Relaxed structures from a DFT study of GeH4 adsorbed on bare Ge(100), with buckled dimers (p(2×2))

They can include metastable forms and reference structures, such as a clean host or a free molecule. Learned potentials proposed many of the starting structures, and made any amorphous part.

A slab (Ge57H20), relaxed in r2SCAN+rVV10 with the first 32 atoms held:
77
Lattice="11.3135 0 0 0 11.3135 0 0 0 27" pbc="T T F"
H 3.683 0.842 5.007
H 9.322 0.855 5
H 4.815 1.974 5.007
H 10.459 1.992 5
H 0.855 3.665 5
H 6.498 3.683 5.007
H 1.992 4.802 5
H 7.63 4.815 5.007
H 3.665 6.511 5
H 9.34 6.498 5.007
H 4.802 7.649 5
H 10.472 7.63 5.007
H 0.842 9.34 5.007
H 6.511 9.322 5
H 1.974 10.472 5.007
H 7.649 10.459 5
Ge 2.828 0 5.938
Ge 8.485 0 5.938
Ge 0 2.828 5.938
Ge 5.657 2.828 5.938
Ge 2.828 5.657 5.938
Ge 8.485 5.657 5.938
Ge 0 8.485 5.938
Ge 5.657 8.485 5.938
Ge 1.414 1.414 7.353
Ge 7.071 1.414 7.353
Ge 4.243 4.243 7.353
Ge 9.899 4.243 7.353
Ge 1.414 7.071 7.353
Ge 7.071 7.071 7.353
Ge 4.243 9.899 7.353
Ge 9.899 9.899 7.353
Ge 11.306 0.012 8.758
Ge 8.53 2.785 8.762
Ge 2.785 2.872 8.76
Ge 0.009 5.648 8.761
Ge 5.645 5.664 8.758
Ge 2.872 8.44 8.762
Ge 8.44 8.53 8.758
Ge 5.666 11.305 8.761
Ge 4.221 1.437 10.083
Ge 7.087 4.221 10.078
Ge 9.876 7.095 10.076
Ge 1.436 9.884 10.078
Ge 9.926 1.394 10.264
Ge 1.395 4.262 10.264
Ge 4.263 7.044 10.264
Ge 7.051 9.92 10.263
Ge 5.661 2.823 11.472
Ge 8.486 5.649 11.453
Ge 0.009 8.485 11.453
Ge 2.835 11.31 11.471
Ge 0.007 2.827 11.727
Ge 2.83 5.649 11.727
Ge 5.665 8.471 11.716
Ge 8.499 11.305 11.716
Ge 9.738 4.227 13.027
Ge 1.43 7.232 13.027
Ge 1.572 1.436 13.069
Ge 7.122 1.561 13.055
Ge 4.22 4.084 13.069
Ge 7.238 7.097 13.055
Ge 9.872 9.732 13.055
Ge 4.096 9.848 13.055
Ge 4.992 0.664 13.829
Ge 6.366 4.957 13.835
Ge 0.698 10.604 13.835
Ge 10.641 6.329 13.934
Ge 3.311 2.345 14.66
Ge 8.063 3.276 14.655
Ge 8.906 8.064 14.699
Ge 2.381 8.907 14.655
H 0.415 3.463 15.711
H 2.203 5.259 15.718
H 11.112 5.864 15.776
Ge 0.869 4.797 16.268
H 0.804 4.856 17.786

A slab (Ge57H20), relaxed in r2SCAN+rVV10 with the first 32 atoms held:
77
Lattice="11.3135 0 0 0 11.3135 0 0 0 27" pbc="T T F"
H 3.683 0.842 5.007
H 9.322 0.855 5
H 4.815 1.974 5.007
H 10.459 1.992 5
H 0.855 3.665 5
H 6.498 3.683 5.007
H 1.992 4.802 5
H 7.63 4.815 5.007
H 3.665 6.511 5
H 9.34 6.498 5.007
H 4.802 7.649 5
H 10.472 7.63 5.007
H 0.842 9.34 5.007
H 6.511 9.322 5
H 1.974 10.472 5.007
H 7.649 10.459 5
Ge 2.828 0 5.938
Ge 8.485 0 5.938
Ge 0 2.828 5.938
Ge 5.657 2.828 5.938
Ge 2.828 5.657 5.938
Ge 8.485 5.657 5.938
Ge 0 8.485 5.938
Ge 5.657 8.485 5.938
Ge 1.414 1.414 7.353
Ge 7.071 1.414 7.353
Ge 4.243 4.243 7.353
Ge 9.899 4.243 7.353
Ge 1.414 7.071 7.353
Ge 7.071 7.071 7.353
Ge 4.243 9.899 7.353
Ge 9.899 9.899 7.353
Ge 11.305 0.008 8.761
Ge 8.53 2.783 8.758
Ge 2.785 2.873 8.761
Ge 0.012 5.649 8.758
Ge 5.648 5.666 8.761
Ge 2.872 8.441 8.76
Ge 8.44 8.529 8.762
Ge 5.664 11.302 8.758
Ge 4.221 1.43 10.078
Ge 7.095 4.219 10.076
Ge 9.884 7.092 10.078
Ge 1.436 9.877 10.083
Ge 9.92 1.394 10.262
Ge 1.394 4.269 10.264
Ge 4.262 7.052 10.264
Ge 7.044 9.919 10.264
Ge 2.823 0.004 11.471
Ge 5.648 2.829 11.454
Ge 8.485 5.665 11.453
Ge 11.31 8.49 11.472
Ge 8.471 0.008 11.716
Ge 11.305 2.842 11.716
Ge 2.827 5.664 11.727
Ge 5.65 8.486 11.727
Ge 4.227 4.082 13.028
Ge 7.233 7.086 13.027
Ge 1.561 1.466 13.055
Ge 7.098 1.581 13.055
Ge 9.732 4.216 13.055
Ge 1.437 7.229 13.069
Ge 9.848 9.752 13.055
Ge 4.085 9.877 13.069
Ge 4.958 0.709 13.835
Ge 10.605 6.356 13.835
Ge 0.666 10.648 13.829
Ge 6.33 4.985 13.934
Ge 3.276 2.406 14.655
Ge 8.065 3.25 14.698
Ge 8.908 8.038 14.655
Ge 2.346 8.968 14.66
H 3.463 6.061 15.742
H 5.253 7.856 15.716
H 5.867 5.454 15.777
Ge 4.803 6.522 16.278
H 4.884 6.464 17.795

A slab (Ge57H20), relaxed in r2SCAN+rVV10 with the first 32 atoms held:
77
Lattice="11.3135 0 0 0 11.3135 0 0 0 27" pbc="T T F"
H 3.683 0.842 5.007
H 9.322 0.855 5
H 4.815 1.974 5.007
H 10.459 1.992 5
H 0.855 3.665 5
H 6.498 3.683 5.007
H 1.992 4.802 5
H 7.63 4.815 5.007
H 3.665 6.511 5
H 9.34 6.498 5.007
H 4.802 7.649 5
H 10.472 7.63 5.007
H 0.842 9.34 5.007
H 6.511 9.322 5
H 1.974 10.472 5.007
H 7.649 10.459 5
Ge 2.828 0 5.938
Ge 8.485 0 5.938
Ge 0 2.828 5.938
Ge 5.657 2.828 5.938
Ge 2.828 5.657 5.938
Ge 8.485 5.657 5.938
Ge 0 8.485 5.938
Ge 5.657 8.485 5.938
Ge 1.414 1.414 7.353
Ge 7.071 1.414 7.353
Ge 4.243 4.243 7.353
Ge 9.899 4.243 7.353
Ge 1.414 7.071 7.353
Ge 7.071 7.071 7.353
Ge 4.243 9.899 7.353
Ge 9.899 9.899 7.353
Ge 5.657 -0.001 8.769
Ge 11.3 0.004 8.76
Ge 8.528 2.789 8.758
Ge 2.791 2.866 8.761
Ge 0.019 5.638 8.756
Ge 5.652 5.67 8.76
Ge 2.868 8.442 8.758
Ge 8.436 8.534 8.756
Ge 4.214 1.441 10.107
Ge 7.077 4.208 10.085
Ge 9.882 7.088 10.055
Ge 1.448 9.892 10.085
Ge 9.915 1.392 10.255
Ge 1.402 4.255 10.261
Ge 4.265 7.055 10.255
Ge 7.049 9.922 10.265
Ge 8.495 5.66 11.437
Ge 11.309 8.474 11.438
Ge 5.687 2.808 11.491
Ge 2.848 11.282 11.492
Ge 8.445 0.044 11.72
Ge 0.024 2.793 11.711
Ge 2.864 5.633 11.711
Ge 5.613 8.525 11.72
Ge 9.733 4.157 13.018
Ge 7.117 7.026 12.987
Ge 1.501 7.239 13.019
Ge 9.945 9.854 12.988
Ge 1.613 1.462 13.079
Ge 7.012 1.529 13.09
Ge 4.197 4.044 13.079
Ge 4.129 9.959 13.091
Ge 10.775 6.197 13.81
Ge 6.341 4.878 13.85
Ge 0.78 10.631 13.851
Ge 9.029 7.942 14.223
Ge 5.098 0.56 14.293
Ge 8.057 3.221 14.649
Ge 2.437 8.914 14.649
Ge 3.294 2.364 14.73
H 5.588 0.069 15.675
Ge 8.61 8.352 16.568
H 7.521 9.411 16.697
H 8.152 7.06 17.236
H 9.89 8.847 17.235
